Relaxed structures from a DFT study of O2 adsorbed on Co/Si-terminated CoSi(100)

They can include metastable forms and reference structures, such as a clean host or a free molecule. Learned potentials proposed many of the starting structures, and made any amorphous part.

A slab (Co48O2Si48), relaxed in rev-vdW-DF2 with the first 48 atoms held:
98
Lattice="12.4992 0 0 -3.1248 9.3744 0 0 0 22.5" pbc="T T F"
Co 0 2.219 6
Co 6.25 2.219 6
Co 3.125 5.344 6
Co 9.374 5.344 6
Co 0 8.469 6
Co 6.25 8.469 6
Si 0.983 0 6.055
Si 7.232 0 6.055
Si 4.107 3.125 6.055
Si 10.357 3.125 6.055
Si 0.983 6.25 6.055
Si 7.232 6.25 6.055
Si 4.687 0.58 6.874
Si 10.937 0.58 6.874
Co 2.468 1.562 6.929
Co 8.718 1.562 6.929
Si 1.562 3.704 6.874
Si 7.812 3.704 6.874
Co -0.657 4.687 6.929
Co 5.593 4.687 6.929
Si -1.562 6.829 6.874
Si 4.687 6.829 6.874
Co 2.468 7.812 6.929
Co 8.718 7.812 6.929
Co 4.687 2.468 8.21
Co 10.937 2.468 8.21
Co 1.562 5.593 8.21
Co 7.812 5.593 8.21
Co -1.562 8.718 8.21
Co 4.687 8.718 8.21
Si 0.58 1.562 8.264
Si 6.829 1.562 8.264
Si 3.704 4.687 8.264
Si 9.954 4.687 8.264
Si 0.58 7.812 8.264
Si 6.829 7.812 8.264
Co 5.344 0 9.139
Co 11.594 0 9.139
Si 3.125 0.983 9.084
Si 9.374 0.983 9.084
Co 2.219 3.125 9.139
Co 8.469 3.125 9.139
Si 0 4.107 9.084
Si 6.25 4.107 9.084
Co -0.906 6.25 9.139
Co 5.344 6.25 9.139
Si 3.125 7.232 9.084
Si 9.374 7.232 9.084
Co 0.019 2.221 10.428
Co 6.264 2.216 10.421
Co 3.131 5.346 10.425
Co 9.384 5.332 10.417
Co 6.263 8.459 10.421
Si 0.988 0.011 10.472
Si 4.111 3.12 10.485
Si 10.364 3.124 10.487
Si 7.231 6.24 10.476
Si 0.987 6.261 10.514
Co 0.035 8.483 10.457
Si 4.113 9.364 10.475
Si 4.726 0.576 11.333
Si 10.947 0.567 11.298
Co 8.742 1.545 11.286
Co 2.488 1.55 11.32
Si 1.559 3.721 11.309
Si 7.822 3.699 11.292
Co -0.629 4.663 11.304
Co 5.607 4.666 11.306
Si -1.568 6.807 11.296
Si 4.691 6.79 11.342
Co 8.717 7.776 11.284
Co 2.476 7.792 11.357
Co -1.578 8.728 12.543
Co 4.729 2.498 12.616
Co 10.978 2.481 12.602
Co 7.846 5.611 12.595
Co 4.731 8.71 12.554
Co 1.629 5.679 12.674
Si 6.898 1.573 12.794
Si 3.728 4.657 12.774
Si 9.973 4.665 12.816
Si 6.858 7.766 12.776
Si 0.595 1.547 12.857
Si 0.538 7.799 12.958
Co 5.514 0.004 13.434
Co 2.176 3.126 13.435
Co 8.476 3.072 13.395
Co -0.948 6.169 13.405
Co 8.44 9.305 13.401
Si 9.453 0.928 13.454
Si 3.138 1.093 13.503
Si 6.367 4.037 13.474
Si 0.08 4.084 13.469
Co 5.394 6.134 13.539
Si 9.452 7.188 13.46
Si 3.164 7.252 13.646
O 0.656 9.054 14.283
O 4.177 6.683 14.821

A slab (Co48O2Si48), relaxed in rev-vdW-DF2 with the first 48 atoms held:
98
Lattice="12.4992 0 0 -3.1248 9.3744 0 0 0 22.5" pbc="T T F"
Co 0 2.219 6
Co 6.25 2.219 6
Co 3.125 5.344 6
Co 9.374 5.344 6
Co 0 8.469 6
Co 6.25 8.469 6
Si 0.983 0 6.055
Si 7.232 0 6.055
Si 4.107 3.125 6.055
Si 10.357 3.125 6.055
Si 0.983 6.25 6.055
Si 7.232 6.25 6.055
Si 4.687 0.58 6.874
Si 10.937 0.58 6.874
Co 2.468 1.562 6.929
Co 8.718 1.562 6.929
Si 1.562 3.704 6.874
Si 7.812 3.704 6.874
Co -0.657 4.687 6.929
Co 5.593 4.687 6.929
Si -1.562 6.829 6.874
Si 4.687 6.829 6.874
Co 2.468 7.812 6.929
Co 8.718 7.812 6.929
Co 4.687 2.468 8.21
Co 10.937 2.468 8.21
Co 1.562 5.593 8.21
Co 7.812 5.593 8.21
Co -1.562 8.718 8.21
Co 4.687 8.718 8.21
Si 0.58 1.562 8.264
Si 6.829 1.562 8.264
Si 3.704 4.687 8.264
Si 9.954 4.687 8.264
Si 0.58 7.812 8.264
Si 6.829 7.812 8.264
Co 5.344 0 9.139
Co 11.594 0 9.139
Si 3.125 0.983 9.084
Si 9.374 0.983 9.084
Co 2.219 3.125 9.139
Co 8.469 3.125 9.139
Si 0 4.107 9.084
Si 6.25 4.107 9.084
Co -0.906 6.25 9.139
Co 5.344 6.25 9.139
Si 3.125 7.232 9.084
Si 9.374 7.232 9.084
Co 0.011 2.209 10.425
Co 6.261 2.217 10.429
Co 3.136 5.339 10.426
Co 9.388 5.351 10.423
Co 0.017 8.464 10.425
Co 6.269 8.474 10.426
Si 7.236 0.002 10.501
Si 4.107 3.122 10.496
Si 10.356 3.118 10.482
Si 0.986 6.247 10.496
Si 7.236 6.256 10.49
Si -2.139 9.37 10.488
Si 4.697 0.57 11.306
Si 10.948 0.56 11.332
Co 2.481 1.529 11.309
Co 8.726 1.54 11.321
Si 1.567 3.687 11.301
Si 7.815 3.707 11.292
Co -0.644 4.656 11.3
Co 5.606 4.668 11.307
Si -1.548 6.821 11.301
Si 4.691 6.824 11.3
Co 2.492 7.785 11.31
Co 8.738 7.816 11.325
Co 4.731 2.49 12.616
Co 10.947 2.462 12.585
Co 1.605 5.6 12.612
Co 7.86 5.635 12.609
Co -1.511 8.731 12.609
Co 4.766 8.749 12.62
Si 0.569 1.508 12.819
Si 9.992 4.672 12.838
Si 0.62 7.791 12.845
Si 6.864 7.8 12.799
Si 6.862 1.557 12.866
Si 3.727 4.662 12.856
Co 2.19 3.051 13.404
Co 8.448 3.121 13.384
Co -0.893 6.184 13.395
Co 5.335 6.204 13.401
Co 2.221 9.321 13.41
Si 3.223 0.934 13.463
Si 0.074 4.034 13.452
Si 6.339 4.085 13.456
Si 3.228 7.199 13.464
Si 9.5 7.156 13.479
Si 9.415 1.015 13.591
Co 8.494 9.237 13.594
O 10.927 0.021 15.247
O 9.609 0.681 15.264

A slab (Co48O2Si48), relaxed in rev-vdW-DF2 with the first 48 atoms held:
98
Lattice="12.4992 0 0 -3.1248 9.3744 0 0 0 22.5" pbc="T T F"
Co 0 2.219 6
Co 6.25 2.219 6
Co 3.125 5.344 6
Co 9.374 5.344 6
Co 0 8.469 6
Co 6.25 8.469 6
Si 0.983 0 6.055
Si 7.232 0 6.055
Si 4.107 3.125 6.055
Si 10.357 3.125 6.055
Si 0.983 6.25 6.055
Si 7.232 6.25 6.055
Si 4.687 0.58 6.874
Si 10.937 0.58 6.874
Co 2.468 1.562 6.929
Co 8.718 1.562 6.929
Si 1.562 3.704 6.874
Si 7.812 3.704 6.874
Co -0.657 4.687 6.929
Co 5.593 4.687 6.929
Si -1.562 6.829 6.874
Si 4.687 6.829 6.874
Co 2.468 7.812 6.929
Co 8.718 7.812 6.929
Co 4.687 2.468 8.21
Co 10.937 2.468 8.21
Co 1.562 5.593 8.21
Co 7.812 5.593 8.21
Co -1.562 8.718 8.21
Co 4.687 8.718 8.21
Si 0.58 1.562 8.264
Si 6.829 1.562 8.264
Si 3.704 4.687 8.264
Si 9.954 4.687 8.264
Si 0.58 7.812 8.264
Si 6.829 7.812 8.264
Co 5.344 0 9.139
Co 11.594 0 9.139
Si 3.125 0.983 9.084
Si 9.374 0.983 9.084
Co 2.219 3.125 9.139
Co 8.469 3.125 9.139
Si 0 4.107 9.084
Si 6.25 4.107 9.084
Co -0.906 6.25 9.139
Co 5.344 6.25 9.139
Si 3.125 7.232 9.084
Si 9.374 7.232 9.084
Co 0.011 2.215 10.426
Co 6.263 2.226 10.423
Co 3.144 5.349 10.426
Co 9.391 5.339 10.425
Co 0.011 8.467 10.429
Co 6.261 8.458 10.426
Si 4.111 3.132 10.49
Si 10.36 3.122 10.496
Si 7.235 6.245 10.488
Si 0.986 6.252 10.501
Si -2.143 9.372 10.496
Si 4.106 9.367 10.482
Si 4.69 0.582 11.292
Si 10.942 0.562 11.301
Co 2.481 1.543 11.307
Co 8.73 1.53 11.3
Si 1.566 3.699 11.3
Si 7.827 3.696 11.3
Co -0.632 4.66 11.31
Co 5.613 4.691 11.325
Si -1.553 6.819 11.306
Si 4.698 6.81 11.332
Co 2.477 7.789 11.321
Co 8.731 7.778 11.309
Co 4.735 2.51 12.609
Co 10.979 2.475 12.612
Co 1.642 5.625 12.62
Co 7.863 5.606 12.609
Co -1.519 8.74 12.616
Co 4.697 8.711 12.585
Si 6.867 1.547 12.838
Si 3.739 4.675 12.798
Si 9.994 4.666 12.845
Si 6.818 7.757 12.819
Si 0.602 1.537 12.856
Si 0.612 7.807 12.865
Co 2.209 3.079 13.401
Co 8.481 3.059 13.394
Co -0.904 6.197 13.41
Co 8.439 9.3 13.404
Co 2.197 9.371 13.383
Si 9.448 0.909 13.452
Si 3.214 0.96 13.456
Si 6.375 4.03 13.478
Si 0.103 4.075 13.465
Si 9.473 7.183 13.463
Co 5.368 6.111 13.596
Si 3.165 7.264 13.592
O 4.672 6.261 15.246
O 3.357 6.93 15.264

A slab (Co48O2Si48), relaxed in rev-vdW-DF2 with the first 48 atoms held:
98
Lattice="12.4992 0 0 -3.1248 9.3744 0 0 0 22.5" pbc="T T F"
Co 0 2.219 6
Co 6.25 2.219 6
Co 3.125 5.344 6
Co 9.374 5.344 6
Co 0 8.469 6
Co 6.25 8.469 6
Si 0.983 0 6.055
Si 7.232 0 6.055
Si 4.107 3.125 6.055
Si 10.357 3.125 6.055
Si 0.983 6.25 6.055
Si 7.232 6.25 6.055
Si 4.687 0.58 6.874
Si 10.937 0.58 6.874
Co 2.468 1.562 6.929
Co 8.718 1.562 6.929
Si 1.562 3.704 6.874
Si 7.812 3.704 6.874
Co -0.657 4.687 6.929
Co 5.593 4.687 6.929
Si -1.562 6.829 6.874
Si 4.687 6.829 6.874
Co 2.468 7.812 6.929
Co 8.718 7.812 6.929
Co 4.687 2.468 8.21
Co 10.937 2.468 8.21
Co 1.562 5.593 8.21
Co 7.812 5.593 8.21
Co -1.562 8.718 8.21
Co 4.687 8.718 8.21
Si 0.58 1.562 8.264
Si 6.829 1.562 8.264
Si 3.704 4.687 8.264
Si 9.954 4.687 8.264
Si 0.58 7.812 8.264
Si 6.829 7.812 8.264
Co 5.344 0 9.139
Co 11.594 0 9.139
Si 3.125 0.983 9.084
Si 9.374 0.983 9.084
Co 2.219 3.125 9.139
Co 8.469 3.125 9.139
Si 0 4.107 9.084
Si 6.25 4.107 9.084
Co -0.906 6.25 9.139
Co 5.344 6.25 9.139
Si 3.125 7.232 9.084
Si 9.374 7.232 9.084
Co 0.017 2.214 10.416
Co 6.263 2.22 10.428
Co 3.134 5.344 10.427
Co 9.385 5.336 10.421
Co 0.014 8.465 10.423
Co 6.271 8.479 10.426
Si 7.241 0.011 10.494
Si 4.107 3.128 10.493
Si 10.352 3.111 10.502
Si 0.982 6.248 10.496
Si 7.234 6.248 10.48
Si -2.137 9.37 10.49
Si 4.692 0.572 11.299
Si 10.962 0.569 11.292
Co 2.489 1.536 11.307
Si 1.568 3.694 11.301
Si 7.813 3.697 11.32
Co -0.65 4.647 11.311
Co 5.596 4.681 11.301
Si -1.551 6.809 11.298
Si 4.689 6.836 11.3
Co 2.482 7.791 11.308
Co 8.738 7.774 11.301
Co 8.739 1.556 11.38
Co 4.742 2.506 12.613
Co 10.986 2.461 12.615
Co 1.602 5.611 12.614
Co 7.844 5.616 12.591
Co -1.502 8.726 12.601
Co 4.736 8.747 12.6
Si 0.621 1.544 12.842
Si 6.847 1.563 12.782
Si 9.957 4.635 12.838
Si 3.731 4.687 12.847
Si 6.864 7.808 12.838
Si 0.614 7.788 12.857
Co 2.22 3.075 13.401
Co -0.92 6.173 13.399
Co 5.323 6.233 13.416
Co 2.213 9.337 13.399
Co 8.522 9.298 13.374
Si 3.229 0.95 13.466
Si 0.093 4.046 13.461
Si 6.28 4.137 13.476
Si 3.213 7.218 13.469
Si 9.478 7.165 13.451
Si 9.55 0.868 13.562
Co 8.361 3.165 13.605
O 9.02 0.985 15.181
O 8.405 2.322 15.189
